Relaxed structures: amorphous SiO2/HfO2 with an oxide layer of 75% Zr and 25% Bi

Each slab has the added oxide between SiO2 below and HfO2 above. Learned potentials melted, quenched and relaxed it. DFT then relaxed only its middle, for up to 12 steps.

A slab (Bi2Hf24O111Si24Zr6), relaxed in r2SCAN:
167
Lattice="10.5 0 0 0 10.5 0 0 0 29" pbc="T T F"
O 7.008 1.477 5.144
O 7.602 4.289 5.177
O 7.91 9.407 5.229
O 3.692 1.853 5.344
O 3.615 4.779 5.445
O 8.846 6.849 5.402
O 2.352 7.379 5.52
O 5.194 10.15 5.548
O 0.074 8.82 5.753
O 2.514 9.981 5.846
Si 6.789 10.482 5.788
Si 7.038 2.917 5.914
Si 7.943 5.652 6.049
Si 9.007 8.393 5.955
Si 3.836 0.393 6.098
Si 3.943 3.288 6.099
Si 1.629 8.667 6.24
Si 2.973 6.073 6.267
O 6.534 6.389 6.362
O 5.534 3.272 6.455
O 1.665 5.462 7.018
O 8.116 2.613 7.08
O 2.869 3.189 7.328
O 4.109 6.675 7.273
O 8.678 5.124 7.413
O 6.96 10.434 7.409
O 0.127 3.354 7.632
O 8.649 8.45 7.553
O 3.984 0.674 7.704
Si 5.672 6.67 7.693
Si 1.584 4.051 7.796
Si 9.042 3.619 7.928
O 1.655 8.47 7.867
Si 7.398 9.168 8.329
O 6.181 8.06 8.389
O 1.487 0.469 8.736
O 5.913 5.393 8.661
Si 3.098 0.657 9.034
Si 1.635 9.371 9.197
O 1.715 4.426 9.382
O 8.938 3.364 9.496
O 3.18 9.665 9.762
O 7.576 9.52 9.855
O 3.49 1.844 10.001
Si 5.795 5.116 10.267
O 0.628 8.844 10.299
O 4.443 4.253 10.412
O 7.391 1.487 10.512
Si 8.003 2.953 10.727
O 6.913 4.108 10.826
Si 1.615 4.746 10.947
Si 7.776 0.018 11.1
Si 3.799 2.963 11.107
O 5.84 6.415 11.236
O 2.214 6.217 11.351
O 0.111 4.602 11.514
O 9.317 10.317 11.47
O 2.443 3.566 11.758
Si 0.073 9.331 11.761
O 4.682 2.199 12.222
O 8.771 2.883 12.153
O 6.881 10.241 12.402
O 10.298 7.987 12.604
O 1.072 10.308 12.553
Si 9.947 3.813 12.771
Bi 4.41 10.477 12.794
Si 2.68 6.502 12.902
Si 5.645 6.528 12.889
O 4.147 5.861 13.099
O 5.793 8.039 13.44
O 2.69 7.987 13.54
O 0.459 2.862 13.615
O 6.561 5.42 13.649
O 9.319 4.929 13.759
O 1.607 5.569 13.759
O 2.826 0.813 14.012
Bi 5.818 2.853 14.125
Zr 10.232 6.795 14.22
Zr 0.551 0.689 14.279
Zr 7.483 9.262 14.279
O 8.321 7.455 14.389
O 9.254 10.383 14.367
O 5.47 0.756 14.494
Zr 2.079 3.853 14.886
O 3.941 3.074 15.178
Hf 7.726 5.493 15.318
Hf 2.779 8.313 15.605
O 1.028 7.292 15.659
O 1.343 2.206 15.815
O 1.436 10.053 15.818
Zr 3.28 1.01 15.959
O 3.878 6.686 15.997
O 6.91 3.707 16.104
O 9.516 5.957 16.089
O 6.949 9.414 16.123
O 4.111 9.716 16.269
O 6.536 6.533 16.389
O 1.728 4.581 16.648
Si 5.095 6.509 17.05
Zr 0.618 6.412 17.502
O 4.697 1.426 17.559
O 10.071 1.132 17.732
O 2.162 8.285 17.652
Hf 5.965 10.004 17.68
O 2.166 1.047 17.8
O 7.144 1.236 17.821
O 4.913 4.981 17.768
O 10.048 8.233 17.808
Hf 0.81 2.861 17.884
Hf 6.102 2.99 17.878
O 10.177 4.547 17.984
O 5.022 7.899 17.966
Hf 0.851 9.884 18.084
O 2.267 6.207 18.93
O 7.691 6.387 18.999
O 7.493 9.622 19.026
Hf 8.701 1.144 19.197
O 2.324 3.115 19.169
O 7.568 3.25 19.155
Hf 3.473 1.17 19.329
Hf 3.576 4.782 19.349
Hf 3.446 8.103 19.292
Hf 8.711 8.063 19.313
Hf 8.813 4.82 19.39
O 2.233 9.876 19.607
O 4.758 10.007 19.575
O 10.066 2.749 19.746
O 4.842 2.924 19.69
O 9.994 9.986 19.748
O 10.137 6.461 19.797
O 4.6 6.449 19.936
O 3.628 1.186 21.425
O 8.878 1.169 21.425
O 3.629 4.68 21.419
O 8.878 4.67 21.419
O 3.628 8.188 21.422
O 8.878 8.173 21.423
O 0.908 1.179 21.621
O 6.158 1.177 21.618
O 0.907 4.677 21.621
O 6.157 4.677 21.615
O 0.906 8.182 21.622
O 6.157 8.18 21.617
Hf 5.042 2.928 21.904
Hf 10.293 2.927 21.906
Hf 5.046 6.429 21.9
Hf 10.296 6.426 21.906
Hf 5.041 9.929 21.907
Hf 10.291 9.929 21.909
Hf 2.378 1.182 23.012
Hf 7.627 1.172 23.009
Hf 2.383 4.68 23.007
Hf 7.63 4.672 23.005
Hf 2.38 8.183 23.009
Hf 7.629 8.173 23.008
O 1.233 2.932 23.437
O 3.676 2.935 23.381
O 6.481 2.925 23.432
O 8.923 2.921 23.378
O 1.238 6.431 23.432
O 3.679 6.432 23.373
O 6.485 6.426 23.429
O 8.927 6.417 23.378
O 1.231 9.934 23.438
O 3.674 9.934 23.382
O 6.48 9.925 23.436
O 8.922 9.918 23.383

A slab (Bi2Hf24O111Si24Zr6), relaxed in r2SCAN:
167
Lattice="10.5 0 0 0 10.5 0 0 0 29" pbc="T T F"
O 0.666 5.363 5.027
O 9.705 2.914 5.109
O 2.442 7.147 5.396
O 10.183 0.298 5.536
O 4.953 0.424 5.467
O 7.594 1.298 5.547
O 0.193 8.203 5.633
O 2.316 9.972 5.633
Si 10.303 4.247 5.842
Si 0.956 6.766 5.85
Si 9.18 1.547 5.885
O 4.221 5.457 5.875
O 5.508 2.968 6.003
Si 6.073 1.426 6.149
O 6.653 5.391 6.14
O 4.506 8.368 6.095
Si 0.749 9.684 6.099
Si 3.874 9.891 6.17
O 9.153 5.271 6.301
Si 3.725 6.947 6.332
Si 5.353 4.503 6.519
Si 7.882 5.614 7.146
O 0.578 3.699 7.164
O 0.909 6.389 7.449
O 9.308 1.839 7.484
O 6.154 0.969 7.715
O 0.769 9.697 7.732
O 3.804 10.355 7.734
O 7.91 7.113 7.796
O 3.369 6.848 7.929
O 5.13 4.514 8.141
Si 10.492 2.656 8.259
O 7.689 4.542 8.367
O 1.204 1.643 8.637
Si 2.011 6.292 8.635
Si 4.909 0.551 8.684
Si 0.923 0.098 9.1
Si 6.315 4.727 9.246
O 2.302 4.861 9.411
Si 7.593 7.262 9.373
O 9.933 3.438 9.523
O 7.171 8.798 9.467
O 4.074 1.557 9.684
O 6.341 6.283 9.749
O 1.625 7.309 9.847
O 5.05 10.001 9.992
O 2.216 10.206 10.024
O 10.113 0.07 10.089
O 8.889 6.944 10.255
O 6.244 3.731 10.469
O 7.513 0.531 10.595
Si 3.545 0.337 10.667
Si 6.595 9.69 10.657
Si 2.518 4.394 10.996
Si 10.129 3.512 11.131
Si 9.048 0.613 11.222
O 1.238 3.464 11.405
O 3.865 3.639 11.454
Si 1.714 7.192 11.471
O 9.385 2.156 11.666
O 9.491 4.869 11.68
O 2.482 5.794 11.84
Si 9.291 6.483 11.774
Si 5.475 3.685 11.928
O 6.284 8.979 12.008
O 0.236 7.171 12.082
O 2.641 8.322 12.134
O 3.622 0.206 12.234
O 8.877 10.359 12.639
O 6.087 2.404 12.671
O 5.719 5.022 12.781
O 8.239 7.049 12.819
Si 2.689 9.629 13.147
O 1.239 10.256 13.261
Bi 4.863 6.733 13.632
Zr 7.631 8.863 13.613
Hf 7.615 1.928 13.957
O 8.645 3.654 14.011
O 6.705 0.086 14.462
O 3.459 9.144 14.488
O 6.189 8.073 14.89
Zr 0.177 10.367 15.003
O 8.925 8.95 15.075
O 9.184 1.234 15.258
O 0.734 8.361 15.413
O 4.826 5.906 15.512
O 6.821 2.791 15.552
O 1.663 0.931 15.758
Zr 8.386 4.438 15.768
O 7.883 6.382 15.898
O 10.265 5.731 15.99
Bi 2.627 8 16.245
Hf 5.974 9.759 16.213
Zr 9.518 7.652 16.478
O 4.688 0.748 16.601
Zr 6.086 6.571 16.903
O 9.469 3.378 17.082
O 7.165 0.473 17.177
Hf 0.978 4.609 17.154
O 10.077 10.037 17.166
Hf 5.976 2.322 17.286
Zr 2.761 1.213 17.376
Hf 8.98 1.351 17.389
O 6.737 4.551 17.421
O 2.82 5.153 17.404
O 4.814 8.376 17.369
O 7.508 8.26 17.55
O 2.383 9.607 17.597
O 1.368 2.738 17.658
O 4.171 2.846 17.984
O 0.435 7.675 18.132
O 7.507 2.376 18.549
O 5.148 6.304 18.799
Hf 0.658 9.848 18.929
O 0.483 5.019 18.967
O 9.941 1.072 19.147
Hf 3.902 4.55 19.127
O 8.202 6.181 19.232
O 1.93 0.92 19.268
Hf 7.62 4.231 19.401
Hf 4.131 7.92 19.467
Hf 0.671 2.676 19.64
Hf 7.731 8.016 19.571
O 2.83 6.298 19.77
Hf 0.939 6.765 19.837
O 2.171 8.688 20.044
O 9.506 8.845 20.03
O 2.423 3.644 20.143
O 5.764 4.019 20.064
O 5.87 8.755 20.064
O 9.376 3.593 20.173
O 4.127 2.35 21.747
O 7.626 2.354 21.746
O 0.633 7.603 21.733
O 4.127 7.602 21.744
O 7.626 7.604 21.737
O 0.624 2.353 21.752
O 0.632 4.878 21.936
O 4.13 4.878 21.937
O 7.63 4.881 21.934
O 0.63 10.133 21.93
O 4.131 10.129 21.943
O 7.628 10.132 21.937
Hf 2.381 3.763 22.23
Hf 5.88 3.764 22.226
Hf 9.379 3.766 22.231
Hf 2.379 9.015 22.222
Hf 5.88 9.016 22.227
Hf 9.38 9.019 22.216
Hf 0.629 1.098 23.331
Hf 4.13 1.101 23.332
Hf 7.63 1.103 23.33
Hf 4.131 6.349 23.327
Hf 0.633 6.355 23.32
Hf 7.631 6.354 23.322
O 2.379 2.395 23.706
O 5.878 2.395 23.701
O 9.373 2.399 23.708
O 9.382 5.209 23.75
O 2.374 7.647 23.697
O 5.883 7.644 23.699
O 9.381 7.649 23.687
O 9.382 10.455 23.748
O 2.382 5.205 23.752
O 5.881 5.203 23.75
O 2.376 10.452 23.751
O 5.882 10.453 23.758

A slab (Bi2Hf24O111Si24Zr6), relaxed in r2SCAN:
167
Lattice="10.5 0 0 0 10.5 0 0 0 30" pbc="T T F"
O 9.567 7.525 5.412
O 6.724 8.22 5.391
O 1.742 6.793 5.868
O 4.538 7.1 5.912
Si 8.147 7.855 6.18
Si 5.357 8.448 6.329
Si 0.199 6.823 6.39
O 7.968 3.675 6.56
O 10.166 5.298 6.64
Si 3.17 6.574 6.64
O 4.016 9.436 6.671
O 5.403 3.307 6.84
O 6.979 1.038 6.853
O 3.407 5.007 6.891
O 7.877 6.436 7.024
O 8.493 9.266 6.962
Si 6.842 2.643 7.188
Si 8.683 5.002 7.246
O 6.141 8.973 7.686
Si 7.304 10.127 7.673
Si 4.506 4.257 7.807
O 0.11 7.643 7.792
O 3.148 7.397 8.044
Si 3.329 9.028 8.119
O 1.824 9.548 8.369
O 5.345 5.358 8.72
O 6.963 2.756 8.798
O 3.683 3.305 8.818
O 8.854 4.557 8.819
Si 0.592 8.653 8.956
O 7.638 0.006 9.2
O 9.391 1.949 9.446
O 4.172 9.455 9.435
O 10.077 9.801 9.439
Si 8.353 3.193 9.543
Si 9.048 0.412 9.924
O 0.919 7.679 10.211
Si 5.181 5.824 10.304
Si 3.639 3.368 10.422
O 5.259 7.431 10.455
O 3.895 4.939 10.805
Si 4.456 8.798 10.871
O 4.742 2.285 10.972
O 2.233 2.966 11.101
O 8.13 3.436 11.114
O 6.245 5.398 11.493
O 8.999 0.429 11.563
O 5.116 10.083 11.656
O 3.249 8.294 11.771
O 0.819 9.775 11.89
Si 4.748 1.099 12.096
Zr 1.372 7.908 12.131
Si 10.3 0.294 12.572
Si 2.039 2.322 12.578
O 0.541 1.753 12.66
O 3.273 1.255 12.821
Zr 8.016 3.622 13.007
Si 6.095 5.99 13.03
O 5.989 1.524 13.072
O 7.48 6.836 13.183
O 10.045 7.579 13.245
O 4.863 6.865 13.433
O 2.009 6.162 13.649
O 2.104 3.452 13.729
O 9.226 5.006 13.728
Si 8.919 6.598 13.835
O 6.323 4.531 13.896
O 8.245 2.022 14.085
O 9.974 10.357 14.094
O 1.791 8.806 14.179
Si 6.926 1.13 14.37
Si 2.233 4.832 14.534
O 7.185 10.039 14.611
Bi 3.424 7.619 14.893
O 4.673 9.581 15.035
O 3.752 4.968 15.146
Zr 0.015 8.698 15.134
O 8.916 7.148 15.388
O 6.096 1.802 15.599
Si 6.178 9.182 15.58
Zr 5.192 3.724 15.688
O 1.316 4.757 15.906
O 6.383 7.62 15.896
O 3.723 2.438 16.199
O 1.059 7.328 16.278
Zr 4.312 0.608 16.61
Bi 0.53 1.24 16.559
O 9.977 9.84 16.817
O 6.32 4.851 16.898
Si 0.763 5.908 16.931
Hf 7.707 6.513 16.982
O 6.128 9.961 17.005
O 2.678 10.103 17.009
O 9.593 2.563 17.139
O 9.697 5.558 17.268
O 7.922 7.999 18.343
O 1.476 5.855 18.422
Hf 9.424 3.86 18.601
O 4.503 0.477 18.699
O 0.82 0.592 18.696
O 7.604 2.943 18.742
O 4.391 3.134 18.758
O 0.99 3.321 18.846
O 7.81 5.466 18.827
O 4.388 8.427 18.783
O 0.945 8.467 18.835
O 7.944 0.151 18.948
O 4.41 5.621 18.881
Hf 2.664 9.533 19.029
Zr 6.186 9.521 19.041
Hf 9.724 9.613 18.976
Hf 2.743 4.29 19.203
Hf 6.077 4.271 19.178
Hf 7.832 1.64 20.316
Hf 4.409 1.713 20.338
Hf 0.876 1.813 20.345
Hf 8.016 6.842 20.32
Hf 0.915 6.962 20.27
Hf 4.438 7.008 20.308
O 9.558 2.779 20.372
O 6.29 8.024 20.433
O 9.589 8.112 20.403
O 2.693 2.836 20.646
O 9.769 5.582 20.632
O 2.671 8.039 20.561
O 2.659 0.297 20.667
O 6.091 0.266 20.741
O 9.784 0.284 20.741
O 6.095 2.819 20.671
O 2.58 5.526 20.766
O 6.181 5.531 20.793
O 0.917 1.428 22.425
O 4.429 1.429 22.422
O 7.922 1.434 22.422
O 0.926 6.677 22.417
O 4.421 6.679 22.42
O 7.921 6.682 22.417
O 0.923 4.148 22.613
O 4.422 4.15 22.61
O 7.922 4.155 22.617
O 0.92 9.4 22.614
O 4.422 9.402 22.619
O 7.921 9.405 22.613
Hf 2.671 0.014 22.905
Hf 6.172 0.02 22.907
Hf 9.671 0.02 22.906
Hf 2.672 5.266 22.9
Hf 6.171 5.268 22.9
Hf 9.674 5.266 22.9
Hf 0.921 2.681 24.008
Hf 4.423 2.682 24.004
Hf 7.922 2.682 24.009
Hf 0.921 7.928 24.003
Hf 4.421 7.929 24.006
Hf 7.921 7.932 24.002
O 2.674 1.385 24.375
O 6.176 1.387 24.382
O 9.669 1.386 24.383
O 2.673 3.827 24.43
O 6.169 3.83 24.429
O 9.673 3.829 24.431
O 2.672 6.633 24.375
O 6.171 6.636 24.374
O 9.674 6.636 24.371
O 2.668 9.076 24.433
O 6.172 9.078 24.432
O 9.67 9.077 24.43

A slab (Bi2Hf24O111Si24Zr6), relaxed in r2SCAN:
167
Lattice="10.5 0 0 0 10.5 0 0 0 29" pbc="T T F"
O 8.241 4.316 5.101
O 5.349 4.508 5.233
O 0.232 5.026 5.22
O 10.277 2.437 5.622
O 2.716 5.594 5.634
O 0.695 7.567 5.69
Si 9.689 3.949 5.806
Si 6.854 4.629 5.915
O 0.072 10.287 5.869
Si 1.188 6.043 6.038
O 2.595 9.152 6.049
O 8.18 1.117 6.063
Si 3.985 4.705 6.159
O 5.634 1.477 6.282
Si 9.772 1.103 6.421
O 3.477 3.138 6.397
O 6.851 6.189 6.425
Si 0.996 9.025 6.357
O 5.046 8.304 6.862
Si 7.044 1.832 6.977
Si 4.295 1.884 7.095
O 6.988 3.467 7.067
Si 3.743 9.258 7.199
O 3.729 0.395 7.412
O 9.613 4.097 7.434
O 4.532 5.652 7.409
Si 5.669 6.847 7.365
O 0.929 5.877 7.649
O 0.747 9.041 7.968
O 9.845 1.242 8.072
O 7.288 1.22 8.473
O 4.702 2.615 8.479
Si 10.188 5.199 8.472
O 3.22 8.6 8.592
O 8.946 6.193 8.756
O 6.398 7.083 8.79
Si 1.714 8.781 9.225
Si 8.727 1.267 9.257
O 2.413 3.405 9.638
Si 7.555 6.225 9.571
Si 4.026 3.234 9.813
O 7.153 4.679 9.8
O 0.157 4.576 9.884
O 0.958 7.516 9.918
O 8.764 2.668 10.034
O 4.566 4.676 10.282
O 9.002 0.135 10.381
O 1.925 9.87 10.408
Si 1.445 4.085 10.739
Si 7.803 3.637 10.869
O 4.215 2.122 10.97
O 7.749 6.833 11.074
O 2.037 5.609 11.211
Si 1.042 6.905 11.409
Bi 4.289 6.271 11.574
O 6.626 2.917 11.671
O 8.695 4.489 11.922
Si 9.318 0.163 12.005
O 5.972 0.43 11.998
Si 5.403 1.926 12.041
Si 1.731 9.558 12.002
O 1.369 3.315 12.135
O 10.163 6.608 12.138
O 1.991 7.933 12.225
Si 8.617 6.084 12.262
O 0.181 9.827 12.318
O 9.477 1.652 12.568
O 8.182 9.806 12.778
O 2.774 10.26 12.964
O 3.952 5.135 13.161
Si 6.648 10.099 13.226
O 4.757 2.315 13.463
O 5.797 8.769 13.524
O 7.939 6.238 13.677
Zr 2.955 3.496 13.779
Zr 10.425 2.658 14.064
O 1.882 1.619 14.409
Si 2.568 0.123 14.578
O 6.584 0.418 14.65
O 1.339 4.144 14.741
O 4.056 0.248 15.225
O 9.418 4.085 15.254
O 1.781 9.416 15.328
O 9.764 1.469 15.422
O 4.021 3.692 15.463
Zr 5.451 9.044 15.536
Zr 5.366 2.041 15.572
Hf 8.063 6.182 15.67
O 9.966 6.824 15.817
O 4.354 7.487 15.764
O 7.35 8.034 15.795
O 7.078 2.893 15.953
O 2.22 6.149 16.124
Bi 9.408 9.341 16.212
Hf 0.485 5.173 16.411
Hf 4.184 5.569 16.481
O 6.305 5.753 16.697
Zr 8.909 2.67 16.834
Zr 2.139 8.198 17.048
O 6.199 9.7 17.388
O 5.123 1.642 17.547
O 8.816 5.064 17.538
O 8.727 0.57 17.646
O 0.374 3.26 17.57
O 3.547 9.405 17.594
O 0.521 9.332 17.724
O 4.78 4.098 17.795
O 8.78 8.17 18.036
O 3.678 6.491 18.214
O 0.884 6.274 18.308
Hf 6.676 4.611 18.411
Hf 6.753 0.863 18.506
O 7.574 2.765 18.555
Hf 6.766 8.216 18.648
O 2.661 1.411 19.306
Hf 4.206 2.812 19.309
Hf 9.49 6.239 19.336
O 7.387 6.332 19.293
Hf 0.995 2.772 19.416
Hf 9.637 9.757 19.358
O 2.584 4.105 19.535
Hf 3.606 9.831 19.528
O 7.581 9.788 19.575
Hf 2.503 6.257 19.708
O 2.383 8.272 19.683
O 0.001 1.035 19.927
O 5.193 8.424 19.867
O 5.264 0.993 19.962
O 10.433 4.528 20.019
O 5.526 4.271 20.051
O 10.245 7.971 20.08
O 3.91 2.779 21.635
O 9.159 2.772 21.636
O 3.909 6.274 21.635
O 9.158 6.276 21.635
O 3.908 9.773 21.634
O 9.158 9.775 21.636
O 1.189 2.773 21.831
O 6.438 2.774 21.833
O 1.187 6.27 21.832
O 6.437 6.276 21.83
O 1.185 9.772 21.831
O 6.438 9.775 21.832
Hf 0.074 1.024 22.117
Hf 5.326 1.023 22.116
Hf 0.074 4.521 22.118
Hf 5.324 4.525 22.118
Hf 0.073 8.021 22.117
Hf 5.324 8.025 22.117
Hf 2.662 2.773 23.221
Hf 7.911 2.773 23.222
Hf 2.661 6.271 23.221
Hf 7.91 6.274 23.22
Hf 2.66 9.772 23.218
Hf 7.912 9.774 23.222
O 1.517 1.024 23.644
O 3.958 1.025 23.587
O 6.766 1.023 23.647
O 9.209 1.027 23.593
O 1.515 4.522 23.648
O 3.958 4.527 23.593
O 6.764 4.525 23.645
O 9.205 4.524 23.59
O 1.517 8.022 23.642
O 3.959 8.023 23.592
O 6.767 8.026 23.644
O 9.209 8.024 23.593

A slab (Bi2Hf24O111Si24Zr6), relaxed in r2SCAN:
167
Lattice="10.5 0 0 0 10.5 0 0 0 29" pbc="T T F"
O 6.974 1.133 5.07
O 1.548 0.157 5.294
O 4.211 0.313 5.251
O 9.504 0.503 5.26
O 8.792 3.213 5.26
Si 8.408 1.641 5.659
O 10.424 8.464 5.788
Si 5.689 0.572 5.921
O 9.564 5.928 5.908
Si 2.854 0.858 5.966
O 3.076 2.492 6.041
Si 0.152 10.073 5.954
Si 8.686 4.574 6.205
O 7.142 5.053 6.187
O 6.045 9.573 6.415
Si 9.586 7.378 6.685
O 4.683 4.481 6.804
O 8.088 7.968 6.784
O 5.433 1.809 6.957
Si 4.251 2.934 7.103
O 8.391 1.663 7.293
Si 5.97 5.375 7.25
O 5.741 6.997 7.329
Si 6.633 8.383 7.328
O 2.651 0.529 7.576
O 0.504 2.255 7.631
O 0.215 10.229 7.589
O 9.149 4.119 7.699
Si 9.465 2.589 8.095
Si 1.196 0.878 8.21
O 10.138 7.206 8.218
O 3.826 2.789 8.643
O 6.43 4.784 8.686
O 6.766 9.087 8.77
O 9.393 2.233 9.675
O 1.24 1.082 9.8
O 1.978 4.207 9.828
Si 9.807 6.932 9.754
O 8.316 7.445 10.046
Si 3.367 3.389 10.056
O 10.068 5.359 10.123
Si 7.438 8.802 10.213
Si 6.058 4.751 10.294
O 4.478 4.446 10.476
Si 0.1 1.835 10.689
O 0.299 7.751 10.749
O 8.358 10.017 10.766
Si 0.823 4.639 10.864
O 6.937 3.602 11.003
O 6.213 6.165 11.06
O 3.121 2.276 11.228
O 6.319 8.662 11.351
O 0.38 3.212 11.534
O 3.364 10.127 11.718
O 10.333 0.761 11.847
O 1.367 5.667 11.994
Si 5.74 7.327 12.067
O 4.118 7.543 12.086
Si 8.883 0.09 12.184
Si 0.657 7.134 12.209
Si 3.667 1.154 12.268
O 5.216 1.473 12.502
Si 3.227 8.773 12.6
O 8.074 1.334 12.817
Zr 6.652 2.821 12.8
O 1.724 8.181 12.844
O 9.845 6.823 13.111
O 5.52 4.529 13.163
O 9.227 9.547 13.353
O 6.271 7.34 13.59
O 2.856 1.147 13.733
O 8.483 3.872 14.107
O 3.648 9.192 14.136
Bi 10.031 2.234 14.351
Si 5.2 4.35 14.712
Zr 9.671 5.49 14.705
O 0.642 4.119 14.838
Si 3.159 0.068 14.943
O 5.99 2.9 14.976
O 3.665 4.254 15.104
Zr 9.413 8.609 15.075
O 0.487 7.283 15.329
O 8.352 6.896 15.549
Hf 6.337 7.515 15.548
O 6.147 5.281 15.714
O 7.519 9.279 15.74
O 8.474 1.782 15.84
O 1.913 9.832 15.772
O 4.38 7.379 15.911
Zr 2.434 7.709 15.931
O 4.243 0.561 15.99
O 1.224 1.889 16.056
Zr 7.414 3.469 16.324
Hf 2.167 3.695 16.267
O 9.029 4.749 16.612
O 9.854 9.885 16.6
O 2.018 5.73 16.683
Hf 7.98 0.245 17.217
Hf 0.867 0.47 17.42
O 3.611 2.844 17.633
O 6.592 1.975 17.734
O 6.145 9.969 17.742
O 6.629 7.295 17.788
O 2.511 7.904 17.928
Hf 4.622 0.816 17.958
O 9.953 7.336 17.965
O 9.761 1.52 18.115
Hf 8.323 6.093 18.083
O 1.17 3.77 18.157
O 7.057 4.482 18.243
O 2.72 0.254 18.274
Bi 4.565 5.934 18.346
Zr 1.017 5.925 18.466
O 8.242 9.73 19.057
O 9.723 5.004 19.206
O 0.756 9.863 19.285
O 2.684 5.33 19.388
Hf 6.345 8.69 19.366
Hf 10.057 2.995 19.453
Hf 6.389 3.082 19.544
Hf 2.972 3.333 19.501
Hf 2.686 9.059 19.543
Hf 9.81 8.551 19.589
O 4.589 9.789 19.561
O 4.882 4.399 19.766
O 4.684 1.923 19.892
O 4.803 7.309 19.93
O 8.11 7.244 19.961
O 1.289 2.175 20.078
O 8.199 2.331 20.073
O 1.107 7.38 20.051
O 2.934 3.267 21.663
O 6.445 3.265 21.665
O 9.941 3.267 21.666
O 2.937 8.514 21.657
O 6.445 8.515 21.659
O 9.94 8.515 21.659
O 2.936 0.738 21.857
O 6.441 0.737 21.855
O 9.938 0.739 21.86
O 2.94 5.987 21.858
O 6.438 5.985 21.854
O 9.937 5.986 21.858
Hf 1.187 1.854 22.149
Hf 4.688 1.851 22.142
Hf 8.19 1.855 22.147
Hf 1.187 7.101 22.14
Hf 4.689 7.102 22.142
Hf 8.188 7.103 22.14
Hf 2.937 4.515 23.249
Hf 6.438 4.518 23.248
Hf 2.937 9.762 23.244
Hf 6.44 9.766 23.244
Hf 9.938 9.763 23.246
Hf 9.937 4.516 23.251
O 1.19 3.219 23.625
O 4.685 3.22 23.613
O 8.193 3.221 23.624
O 1.19 8.466 23.614
O 4.689 8.47 23.613
O 8.191 8.469 23.616
O 1.187 0.409 23.675
O 4.689 0.411 23.667
O 8.188 0.413 23.674
O 1.187 5.663 23.672
O 4.69 5.663 23.675
O 8.184 5.664 23.672
